Relaxed surfaces of HfMn3Co4 (Im-3m)

Miller indices refer to the conventional cell with roughly a = 5.9 Å. A slab's termination, or an adsorbate's site, needn't be the most stable one. Unless it was free, the lattice is the bulk crystal's, which may come from another functional.

A (110) slab (12 Co, 3 Hf and 9 Mn atoms, net moment 44.9 μB), relaxed in r2SCAN with the first 8 atoms held:
24
Lattice="5.0825 0 0 -1.6942 4.7918 0 0 0 25.3746" pbc="T T F"
Mn 0 0 11.65
Co 2.541 0 11.65
Co -0.847 2.396 11.65
Hf 1.694 2.396 11.65
Co 0.847 1.198 13.725
Mn 3.388 1.198 13.725
Mn 0 3.594 13.725
Co 2.541 3.594 13.725
Hf 0 0 7.38
Co 2.541 0 7.589
Co -0.847 2.396 7.589
Mn 1.694 2.396 7.627
Co 0.818 1.157 9.551
Mn 3.394 1.194 9.585
Mn -0.006 3.598 9.585
Co 2.57 3.635 9.551
Hf 0 0 15.827
Co 2.541 0 15.793
Co -0.847 2.396 15.793
Mn 1.694 2.396 15.807
Mn 3.359 1.219 17.79
Mn 0.029 3.573 17.79
Co 0.855 1.21 17.949
Co 2.533 3.582 17.949

A (100) slab (16 Co, 4 Hf and 12 Mn atoms, net moment 62.2 μB), relaxed in r2SCAN with the first 16 atoms held:
32
Lattice="5.8688 0 0 0 5.8688 0 0 0 25.2703" pbc="T T F"
Co 1.467 1.467 10.434
Co 4.402 1.467 10.434
Co 1.467 4.402 10.434
Co 4.402 4.402 10.434
Hf 0 0 11.902
Mn 2.934 0 11.902
Mn 0 2.934 11.902
Mn 2.934 2.934 11.902
Co 1.467 1.467 13.369
Co 4.402 1.467 13.369
Co 1.467 4.402 13.369
Co 4.402 4.402 13.369
Mn 0 0 14.836
Mn 2.934 0 14.836
Mn 0 2.934 14.836
Hf 2.934 2.934 14.836
Co 1.266 1.266 7.436
Co 4.603 1.266 7.436
Co 1.266 4.603 7.436
Co 4.603 4.603 7.436
Hf 2.934 2.934 8.907
Mn 2.934 0 8.952
Mn 0 2.934 8.952
Mn 0 0 9.078
Co 1.439 1.439 16.374
Co 4.429 1.439 16.374
Co 1.439 4.429 16.374
Co 4.429 4.429 16.374
Mn 2.934 0 17.692
Mn 0 2.934 17.692
Hf 0 0 17.844
Mn 2.934 2.934 17.793

A (211) slab (20 Co, 5 Hf and 15 Mn atoms, net moment 75.1 μB), relaxed in r2SCAN:
40
Lattice="5.0825 0 0 0 8.2997 0 0 0 26.9796" pbc="T T F"
Co 2.487 6.177 7.573
Mn 0.011 6.229 7.657
Hf 3.344 0.12 8.57
Co 0.864 4.075 8.652
Mn 3.36 4.135 8.754
Co 0.791 8.283 8.772
Co 4.267 2.045 9.86
Mn 1.691 6.227 9.878
Co 4.188 6.284 9.886
Mn 1.705 2.052 9.99
Co 2.557 8.288 11.032
Mn 5.061 0.003 11.091
Hf 0.002 4.158 11.072
Co 2.542 4.156 11.095
Co 0.846 2.08 12.304
Mn 3.397 2.077 12.295
Co 0.843 6.227 12.283
Mn 3.387 6.227 12.303
Co 4.235 0.002 13.49
Mn 1.694 4.161 13.49
Co 4.235 4.152 13.49
Hf 1.694 8.296 13.49
Co 2.542 2.08 14.676
Mn 5.074 2.077 14.685
Mn 0.001 6.227 14.677
Co 2.545 6.227 14.696
Mn 3.41 0.003 15.888
Co 0.847 4.156 15.884
Hf 3.386 4.158 15.908
Co 0.831 8.288 15.948
Mn 1.683 2.052 16.99
Co 4.204 2.045 17.119
Mn 1.698 6.227 17.101
Co 4.282 6.284 17.094
Mn 0.028 4.135 18.226
Co 2.597 8.283 18.208
Co 2.524 4.075 18.328
Hf 0.044 0.12 18.409
Mn 3.377 6.229 19.323
Co 0.902 6.177 19.406

A (310) slab (24 Co, 6 Hf and 18 Mn atoms, net moment 92.8 μB), relaxed in r2SCAN with the first 16 atoms held:
48
Lattice="5.8688 0 0 -2.9344 9.2793 0 0 0 25.2073" pbc="T T F"
Mn 0 1.856 11.212
Hf 2.934 1.856 11.212
Co -1.467 6.496 11.212
Co 1.467 6.496 11.212
Co 1.467 0 12.14
Co 4.402 0 12.14
Mn 0 4.64 12.14
Mn 2.934 4.64 12.14
Co 1.467 2.784 13.068
Co 4.402 2.784 13.068
Mn 0 7.423 13.068
Hf 2.934 7.423 13.068
Mn 0 0.928 13.996
Mn 2.934 0.928 13.996
Co -1.467 5.568 13.996
Co 1.467 5.568 13.996
Hf 0 0.02 7.42
Co 1.66 5.039 7.502
Co 4.209 5.039 7.502
Mn 0 9.103 7.644
Mn 0 2.833 8.424
Mn 2.934 2.809 8.359
Co -1.633 7.376 8.391
Co 1.633 7.376 8.391
Co 1.424 0.919 9.259
Co 4.445 0.919 9.259
Hf 0 5.601 9.338
Mn 2.934 5.544 9.473
Co 1.461 3.711 10.261
Co 4.408 3.711 10.261
Mn 0 8.345 10.305
Mn 2.934 8.37 10.276
Mn 2.934 3.724 14.921
Hf 0 3.709 14.966
Co -1.43 8.37 14.97
Co 1.43 8.37 14.97
Mn 0 6.518 15.782
Mn 2.934 6.505 15.792
Co 1.484 1.789 15.916
Co 4.384 1.789 15.916
Co -1.479 4.789 16.843
Co 1.479 4.789 16.843
Mn 2.934 9.172 16.77
Hf 0 9.216 16.92
Mn 2.934 2.88 17.58
Mn 0 2.712 17.675
Co -1.474 7.029 17.683
Co 1.474 7.029 17.683
